Relaxed structures: Fm-3m GeTe(110) on Ama2 Sr2SnS4(010)

3 cells of GeTe(110) on 1 of Sr2SnS4(010), with [1-1-2] along [001]; the film is strained by −0.1% and −2.9% in the plane and +1.3% along its normal. The learned potential PET-MAD placed the film on the substrate, for up to three pairs of terminations. DFT then relaxed up to 6 Å on each side of the interface, with the rest of the substrate held and the rest of the film rigid, and the same atoms of each slab alone.

The interface (33 Ge, 32 S, 8 Sn, 16 Sr and 33 Te atoms), relaxed in r2SCAN+rVV10:
122
Lattice="7.2748 0 0 0 9.9942 0 0 0 57.6" pbc="T T F"
Sr 0.208 0.11 7.267
S 1.167 7.399 7.313
S 5.874 2.491 7.384
Sr 3.696 7.238 8.794
S 2.452 0.713 8.982
Sn 4.101 2.502 8.96
S 2.704 4.449 9.019
S 5.862 9.205 9.427
Sn 0.107 7.332 9.486
S 5.97 5.468 9.728
Sr 0.353 2.994 9.904
S 5.095 2.353 11.168
S 1.844 7.452 11.168
Sr 3.577 9.965 11.828
Sr 3.781 4.912 11.912
S 1.905 2.499 12.48
S 4.982 7.496 12.568
Sr 0.284 7.496 13.812
S 6.074 0.548 14.182
Sn 0.196 2.499 14.152
S 6.074 4.449 14.182
S 2.436 5.546 14.675
Sn 3.834 7.496 14.705
S 2.436 9.446 14.675
Sr 3.922 2.499 15.045
S 1.344 2.499 16.29
S 5.542 7.496 16.377
Sr 7.27 0 17.01
Sr 7.27 4.997 17.01
S 5.542 2.499 17.644
S 1.344 7.496 17.731
Sr 3.922 7.496 18.976
S 2.436 0.548 19.346
Sn 3.834 2.499 19.315
S 2.436 4.449 19.346
S 6.074 5.546 19.839
S 6.074 9.446 19.839
Sn 0.196 7.496 19.869
Sr 0.284 2.499 20.208
S 4.982 2.499 21.453
S 1.905 7.496 21.54
Sr 3.735 9.975 22.18
Sr 3.517 4.885 22.276
S 1.785 2.422 22.799
S 5.001 7.335 22.943
Sr 0.31 7.932 24.072
S 5.996 0.381 24.417
Sn 0.072 2.321 24.438
S 5.68 4.058 24.636
S 2.223 5.726 24.957
S 2.579 9.51 25.017
Sn 3.844 7.492 25.054
Sr 4.055 1.909 26.029
S 1.268 2.434 26.607
Sr 0.051 5.045 26.773
S 5.538 7.374 26.766
Te 3.416 0.078 28.995
Te 5.774 3.301 29.033
Ge 5.655 8.501 29.037
Ge 0.779 1.791 29.088
Ge 3.249 5.203 29.2
Te 1.075 6.885 29.176
Ge 4.49 1.71 31.001
Te 2.201 3.41 31.043
Ge 6.985 5.178 31
Te 4.631 6.748 31.017
Ge 2.117 8.571 31.156
Te 7.051 0.098 31.265
Te 3.433 0.108 33.343
Ge 0.776 1.802 33.325
Te 5.847 3.444 33.321
Te 0.994 6.744 33.275
Ge 3.248 5.133 33.383
Ge 5.726 8.542 33.371
Te 7.045 0.097 35.401
Ge 4.62 1.763 35.401
Te 2.195 3.429 35.401
Ge 7.045 5.094 35.401
Te 4.62 6.76 35.401
Ge 2.195 8.426 35.401
Te 3.407 0.097 37.529
Ge 0.982 1.763 37.529
Te 5.832 3.429 37.529
Ge 3.407 5.094 37.529
Te 0.982 6.76 37.529
Ge 5.832 8.426 37.529
Te 7.045 0.097 39.657
Ge 4.62 1.763 39.657
Te 2.195 3.429 39.657
Ge 7.045 5.094 39.657
Te 4.62 6.76 39.657
Ge 2.195 8.426 39.657
Te 3.407 0.097 41.786
Ge 0.982 1.763 41.786
Te 5.832 3.429 41.786
Ge 3.407 5.094 41.786
Te 0.982 6.76 41.786
Ge 5.832 8.426 41.786
Te 7.045 0.097 43.914
Ge 4.62 1.763 43.914
Te 2.195 3.429 43.914
Ge 7.045 5.094 43.914
Te 4.62 6.76 43.914
Ge 2.195 8.426 43.914
Ge 0.837 1.847 45.885
Ge 3.261 5.179 45.885
Ge 5.686 8.51 45.885
Te 3.454 0.08 45.972
Te 5.879 3.411 45.972
Te 1.03 6.743 45.972
Te 7.102 0.057 48.174
Te 2.252 3.388 48.174
Te 4.677 6.72 48.174
Ge 4.588 1.802 48.416
Ge 7.013 5.133 48.416
Ge 2.163 8.464 48.416
Ge 0.861 1.843 50.039
Ge 3.286 5.174 50.039
Ge 5.711 8.505 50.039
Te 3.49 0.067 50.332
Te 5.915 3.398 50.332
Te 1.065 6.729 50.332

The strained slab of Fm-3m GeTe(110) alone (33 Ge and 33 Te atoms), relaxed in r2SCAN+rVV10:
66
Lattice="7.2748 0 0 0 9.9942 0 0 0 34.56" pbc="T T F"
Te 3.454 0.097 6.619
Te 5.88 3.428 6.619
Te 1.029 6.76 6.619
Ge 0.809 1.869 6.911
Ge 3.233 5.201 6.912
Ge 5.659 8.532 6.912
Ge 4.559 1.831 8.512
Ge 6.984 5.163 8.512
Ge 2.135 8.494 8.512
Te 7.06 0.079 8.771
Te 2.21 3.41 8.771
Te 4.635 6.742 8.771
Te 3.412 0.11 10.954
Te 5.837 3.441 10.954
Te 0.987 6.772 10.954
Ge 0.784 1.881 11.055
Ge 3.209 5.212 11.056
Ge 5.633 8.543 11.056
Te 7.02 0.113 13.027
Ge 4.595 1.779 13.027
Te 2.17 3.445 13.027
Ge 7.02 5.11 13.027
Te 4.595 6.776 13.027
Ge 2.17 8.442 13.027
Te 3.383 0.113 15.155
Ge 0.958 1.779 15.155
Te 5.808 3.445 15.155
Ge 3.383 5.11 15.155
Te 0.958 6.776 15.155
Ge 5.808 8.442 15.155
Te 7.02 0.113 17.283
Ge 4.595 1.779 17.283
Te 2.17 3.445 17.283
Ge 7.02 5.11 17.283
Te 4.595 6.776 17.283
Ge 2.17 8.442 17.283
Te 3.383 0.113 19.411
Ge 0.958 1.779 19.411
Te 5.808 3.445 19.411
Ge 3.383 5.11 19.411
Te 0.958 6.776 19.411
Ge 5.808 8.442 19.411
Te 7.02 0.113 21.54
Ge 4.595 1.779 21.54
Te 2.17 3.445 21.54
Ge 7.02 5.11 21.54
Te 4.595 6.776 21.54
Ge 2.17 8.442 21.54
Ge 0.812 1.863 23.511
Ge 3.237 5.195 23.511
Ge 5.662 8.526 23.511
Te 3.43 0.096 23.598
Te 5.855 3.427 23.598
Te 1.005 6.758 23.598
Te 7.077 0.073 25.799
Te 2.227 3.404 25.799
Te 4.652 6.736 25.799
Ge 4.564 1.817 26.042
Ge 6.988 5.149 26.042
Ge 2.139 8.48 26.042
Ge 0.837 1.859 27.665
Ge 3.261 5.19 27.665
Ge 5.686 8.521 27.665
Te 3.465 0.083 27.957
Te 5.89 3.414 27.957
Te 1.04 6.745 27.957
